Relaxed structures from a DFT study of the reaction 2 P (top layer) → P2(g) + a dimer vacancy (desorption of a group V dimer) at the two atoms of one dimer (bare P and bare P) on clean Si(001)-2×1, strained by −3.0% in its plane, with its top layer of P

They can include metastable forms and reference structures, such as a clean host or a free molecule. Learned potentials proposed many of the starting structures, and made any amorphous part.

A slab (H32P16Si96), relaxed in r2SCAN+rVV10 with the first 64 atoms held:
144
Lattice="14.9135 0 0 0 14.9135 0 0 0 22.5" pbc="T T F"
H 1.864 0.753 6
H 5.593 0.753 6
H 9.321 0.753 6
H 13.049 0.753 6
H 1.864 2.975 6
H 5.593 2.975 6
H 9.321 2.975 6
H 13.049 2.975 6
H 1.864 4.482 6
H 5.593 4.482 6
H 9.321 4.482 6
H 13.049 4.482 6
H 1.864 6.704 6
H 5.593 6.704 6
H 9.321 6.704 6
H 13.049 6.704 6
H 1.864 8.21 6
H 5.593 8.21 6
H 9.321 8.21 6
H 13.049 8.21 6
H 1.864 10.432 6
H 5.593 10.432 6
H 9.321 10.432 6
H 13.049 10.432 6
H 1.864 11.938 6
H 5.593 11.938 6
H 9.321 11.938 6
H 13.049 11.938 6
H 1.864 14.16 6
H 5.593 14.16 6
H 9.321 14.16 6
H 13.049 14.16 6
Si 1.864 1.864 6.993
Si 5.593 1.864 6.993
Si 9.321 1.864 6.993
Si 13.049 1.864 6.993
Si 1.864 5.593 6.993
Si 5.593 5.593 6.993
Si 9.321 5.593 6.993
Si 13.049 5.593 6.993
Si 1.864 9.321 6.993
Si 5.593 9.321 6.993
Si 9.321 9.321 6.993
Si 13.049 9.321 6.993
Si 1.864 13.049 6.993
Si 5.593 13.049 6.993
Si 9.321 13.049 6.993
Si 13.049 13.049 6.993
Si 0 1.864 8.38
Si 3.728 1.864 8.38
Si 7.457 1.864 8.38
Si 11.185 1.864 8.38
Si 0 5.593 8.38
Si 3.728 5.593 8.38
Si 7.457 5.593 8.38
Si 11.185 5.593 8.38
Si 0 9.321 8.38
Si 3.728 9.321 8.38
Si 7.457 9.321 8.38
Si 11.185 9.321 8.38
Si 0 13.049 8.38
Si 3.728 13.049 8.38
Si 7.457 13.049 8.38
Si 11.185 13.049 8.38
Si 3.788 0 9.768
Si 7.398 0 9.768
Si 11.244 0 9.767
Si 14.856 0 9.768
Si 3.787 3.729 9.768
Si 7.398 3.728 9.768
Si 11.243 3.729 9.767
Si 14.855 3.728 9.767
Si 3.788 7.457 9.768
Si 7.398 7.457 9.768
Si 11.245 7.457 9.768
Si 14.855 7.457 9.768
Si 3.788 11.185 9.768
Si 7.398 11.185 9.768
Si 11.243 11.185 9.768
Si 14.855 11.185 9.768
Si 1.865 0 11.024
Si 9.322 0 11.023
Si 1.864 3.729 11.024
Si 9.321 3.729 11.023
Si 1.865 7.458 11.021
Si 9.322 7.456 11.023
Si 1.863 11.185 11.024
Si 9.32 11.184 11.023
Si 5.593 0 11.291
Si 13.05 0 11.288
Si 5.593 3.728 11.289
Si 13.049 3.728 11.287
Si 5.593 7.456 11.29
Si 13.05 7.457 11.289
Si 5.593 11.186 11.29
Si 13.049 11.186 11.288
Si 1.864 1.864 12.341
Si 9.32 1.865 12.34
Si 1.863 5.594 12.34
Si 9.32 5.593 12.341
Si 1.864 9.321 12.341
Si 9.319 9.319 12.34
Si 1.864 13.049 12.341
Si 9.319 13.049 12.34
Si 5.592 1.865 12.742
Si 13.048 1.865 12.739
Si 5.593 5.592 12.742
Si 13.049 5.591 12.74
Si 5.591 9.321 12.742
Si 13.049 9.321 12.74
Si 5.593 13.049 12.743
Si 13.049 13.05 12.74
Si 0.195 1.866 13.917
Si 3.53 1.864 13.92
Si 7.656 1.864 13.92
Si 10.985 1.865 13.918
Si 0.198 5.592 13.917
Si 3.529 5.594 13.919
Si 7.654 5.593 13.92
Si 10.988 5.592 13.918
Si 0.196 9.32 13.918
Si 3.53 9.321 13.919
Si 7.653 9.319 13.919
Si 10.986 9.319 13.917
Si 3.529 13.049 13.92
Si 7.655 13.049 13.919
Si 10.986 13.048 13.917
Si 0.198 13.05 13.919
P 0.709 0.002 15.228
P 3.015 0.001 15.228
P 8.169 -0.001 15.227
P 10.474 -0.001 15.226
P 0.71 3.729 15.225
P 3.018 3.729 15.226
P 8.169 3.729 15.227
P 10.475 3.729 15.227
P 0.71 7.457 15.227
P 3.017 7.458 15.228
P 8.168 7.455 15.228
P 10.475 7.455 15.225
P 0.711 11.184 15.227
P 3.018 11.184 15.227
P 8.169 11.184 15.226
P 10.474 11.184 15.228

A slab (H32P14Si96), relaxed in r2SCAN+rVV10 with the first 64 atoms held:
142
Lattice="14.9135 0 0 0 14.9135 0 0 0 22.5" pbc="T T F"
H 1.864 0.753 6
H 5.593 0.753 6
H 9.321 0.753 6
H 13.049 0.753 6
H 1.864 2.975 6
H 5.593 2.975 6
H 9.321 2.975 6
H 13.049 2.975 6
H 1.864 4.482 6
H 5.593 4.482 6
H 9.321 4.482 6
H 13.049 4.482 6
H 1.864 6.704 6
H 5.593 6.704 6
H 9.321 6.704 6
H 13.049 6.704 6
H 1.864 8.21 6
H 5.593 8.21 6
H 9.321 8.21 6
H 13.049 8.21 6
H 1.864 10.432 6
H 5.593 10.432 6
H 9.321 10.432 6
H 13.049 10.432 6
H 1.864 11.938 6
H 5.593 11.938 6
H 9.321 11.938 6
H 13.049 11.938 6
H 1.864 14.16 6
H 5.593 14.16 6
H 9.321 14.16 6
H 13.049 14.16 6
Si 1.864 1.864 6.993
Si 5.593 1.864 6.993
Si 9.321 1.864 6.993
Si 13.049 1.864 6.993
Si 1.864 5.593 6.993
Si 5.593 5.593 6.993
Si 9.321 5.593 6.993
Si 13.049 5.593 6.993
Si 1.864 9.321 6.993
Si 5.593 9.321 6.993
Si 9.321 9.321 6.993
Si 13.049 9.321 6.993
Si 1.864 13.049 6.993
Si 5.593 13.049 6.993
Si 9.321 13.049 6.993
Si 13.049 13.049 6.993
Si 0 1.864 8.38
Si 3.728 1.864 8.38
Si 7.457 1.864 8.38
Si 11.185 1.864 8.38
Si 0 5.593 8.38
Si 3.728 5.593 8.38
Si 7.457 5.593 8.38
Si 11.185 5.593 8.38
Si 0 9.321 8.38
Si 3.728 9.321 8.38
Si 7.457 9.321 8.38
Si 11.185 9.321 8.38
Si 0 13.049 8.38
Si 3.728 13.049 8.38
Si 7.457 13.049 8.38
Si 11.185 13.049 8.38
Si 3.791 0 9.77
Si 7.403 0 9.776
Si 11.239 0 9.776
Si 14.852 0 9.77
Si 3.783 3.726 9.76
Si 7.412 3.735 9.78
Si 11.23 3.735 9.78
Si 14.859 3.726 9.76
Si 3.778 7.457 9.757
Si 7.385 7.457 9.76
Si 11.256 7.457 9.76
Si 14.864 7.457 9.757
Si 3.783 11.187 9.76
Si 7.412 11.178 9.78
Si 11.23 11.178 9.78
Si 14.859 11.187 9.761
Si 1.864 0 11.022
Si 1.864 3.726 11.02
Si 1.864 7.457 11.021
Si 9.32 7.457 10.987
Si 1.864 11.188 11.02
Si 9.321 0 11.05
Si 9.321 3.774 11.078
Si 9.321 11.139 11.078
Si 5.596 0 11.297
Si 13.046 0 11.297
Si 5.588 3.721 11.273
Si 13.054 3.721 11.273
Si 5.571 7.457 11.27
Si 13.07 7.457 11.27
Si 5.588 11.193 11.273
Si 13.054 11.193 11.273
Si 1.865 1.863 12.34
Si 1.864 5.591 12.335
Si 1.865 9.323 12.335
Si 1.864 13.05 12.34
Si 9.322 1.885 12.363
Si 9.32 5.678 12.406
Si 9.319 9.236 12.406
Si 9.321 13.028 12.363
Si 5.594 1.872 12.745
Si 13.049 1.872 12.745
Si 5.568 5.588 12.712
Si 13.075 5.588 12.711
Si 5.568 9.326 12.712
Si 13.074 9.325 12.711
Si 5.593 13.041 12.745
Si 13.049 13.041 12.746
Si 0.2 1.865 13.919
Si 3.53 1.865 13.919
Si 7.649 1.898 13.935
Si 10.994 1.899 13.936
Si 0.202 5.591 13.911
Si 3.527 5.591 13.911
Si 7.581 5.706 13.908
Si 11.061 5.706 13.905
Si 7.58 9.208 13.908
Si 11.06 9.207 13.906
Si 0.202 9.323 13.911
Si 3.527 9.323 13.911
Si 0.199 13.048 13.919
Si 3.529 13.048 13.919
Si 7.649 13.015 13.935
Si 10.993 13.015 13.936
P 0.711 0 15.227
P 3.018 0 15.227
P 8.173 0 15.234
P 10.469 0 15.235
P 0.711 3.73 15.224
P 3.017 3.73 15.223
P 8.172 3.836 15.21
P 10.472 3.837 15.211
P 0.711 7.457 15.216
P 3.017 7.457 15.216
P 8.17 11.078 15.21
P 10.47 11.077 15.21
P 0.711 11.183 15.224
P 3.017 11.183 15.224

A slab (H32P14Si96), relaxed in r2SCAN+rVV10 with the first 64 atoms held:
142
Lattice="14.9135 0 0 0 14.9135 0 0 0 22.5" pbc="T T F"
H 1.864 0.753 6
H 5.593 0.753 6
H 9.321 0.753 6
H 13.049 0.753 6
H 1.864 2.975 6
H 5.593 2.975 6
H 9.321 2.975 6
H 13.049 2.975 6
H 1.864 4.482 6
H 5.593 4.482 6
H 9.321 4.482 6
H 13.049 4.482 6
H 1.864 6.704 6
H 5.593 6.704 6
H 9.321 6.704 6
H 13.049 6.704 6
H 1.864 8.21 6
H 5.593 8.21 6
H 9.321 8.21 6
H 13.049 8.21 6
H 1.864 10.432 6
H 5.593 10.432 6
H 9.321 10.432 6
H 13.049 10.432 6
H 1.864 11.938 6
H 5.593 11.938 6
H 9.321 11.938 6
H 13.049 11.938 6
H 1.864 14.16 6
H 5.593 14.16 6
H 9.321 14.16 6
H 13.049 14.16 6
Si 1.864 1.864 6.993
Si 5.593 1.864 6.993
Si 9.321 1.864 6.993
Si 13.049 1.864 6.993
Si 1.864 5.593 6.993
Si 5.593 5.593 6.993
Si 9.321 5.593 6.993
Si 13.049 5.593 6.993
Si 1.864 9.321 6.993
Si 5.593 9.321 6.993
Si 9.321 9.321 6.993
Si 13.049 9.321 6.993
Si 1.864 13.049 6.993
Si 5.593 13.049 6.993
Si 9.321 13.049 6.993
Si 13.049 13.049 6.993
Si 0 1.864 8.38
Si 3.728 1.864 8.38
Si 7.457 1.864 8.38
Si 11.185 1.864 8.38
Si 0 5.593 8.38
Si 3.728 5.593 8.38
Si 7.457 5.593 8.38
Si 11.185 5.593 8.38
Si 0 9.321 8.38
Si 3.728 9.321 8.38
Si 7.457 9.321 8.38
Si 11.185 9.321 8.38
Si 0 13.049 8.38
Si 3.728 13.049 8.38
Si 7.457 13.049 8.38
Si 11.185 13.049 8.38
Si 3.786 0 9.766
Si 7.394 0 9.765
Si 11.248 0 9.765
Si 14.856 0 9.766
Si 3.779 3.723 9.755
Si 7.409 3.734 9.776
Si 11.233 3.733 9.775
Si 14.863 3.723 9.755
Si 3.792 7.457 9.771
Si 7.404 7.457 9.78
Si 11.239 7.457 9.78
Si 14.85 7.457 9.771
Si 3.779 11.191 9.755
Si 7.409 11.18 9.776
Si 11.233 11.18 9.775
Si 14.864 11.191 9.755
Si 1.864 0 11.022
Si 9.321 0 11.011
Si 1.864 3.726 11.02
Si 1.865 7.457 11.02
Si 1.865 11.188 11.02
Si 9.321 3.773 11.064
Si 9.322 7.457 11.056
Si 9.321 11.139 11.064
Si 5.589 0 11.287
Si 13.053 0 11.287
Si 5.578 3.712 11.263
Si 13.063 3.711 11.263
Si 5.595 7.457 11.3
Si 13.047 7.457 11.3
Si 5.579 11.202 11.263
Si 13.063 11.202 11.262
Si 1.864 1.863 12.34
Si 9.321 1.87 12.329
Si 1.865 5.591 12.335
Si 1.865 9.323 12.335
Si 1.864 13.05 12.34
Si 9.321 13.042 12.328
Si 9.32 5.639 12.444
Si 9.321 9.275 12.444
Si 5.589 1.864 12.737
Si 13.053 1.863 12.737
Si 5.564 5.558 12.718
Si 13.079 5.558 12.717
Si 5.565 9.356 12.718
Si 13.079 9.356 12.717
Si 5.589 13.05 12.737
Si 13.053 13.05 12.737
Si 7.654 1.837 13.908
Si 10.986 1.836 13.908
Si 0.199 1.863 13.919
Si 3.529 1.863 13.918
Si 7.572 5.472 13.919
Si 11.071 5.462 13.915
Si 0.205 5.585 13.914
Si 3.524 5.585 13.914
Si 0.205 9.329 13.913
Si 3.525 9.328 13.913
Si 7.572 9.44 13.919
Si 11.07 9.449 13.916
Si 0.199 13.051 13.919
Si 3.529 13.05 13.919
Si 7.655 13.075 13.908
Si 10.986 13.077 13.908
P 0.711 0 15.227
P 3.017 0 15.227
P 8.164 0 15.224
P 10.474 0 15.225
P 0.712 3.727 15.226
P 3.016 3.726 15.226
P 8.164 3.678 15.228
P 10.477 3.676 15.23
P 0.712 7.457 15.216
P 3.018 7.457 15.216
P 0.713 11.187 15.226
P 3.017 11.187 15.226
P 8.164 11.235 15.228
P 10.475 11.238 15.23
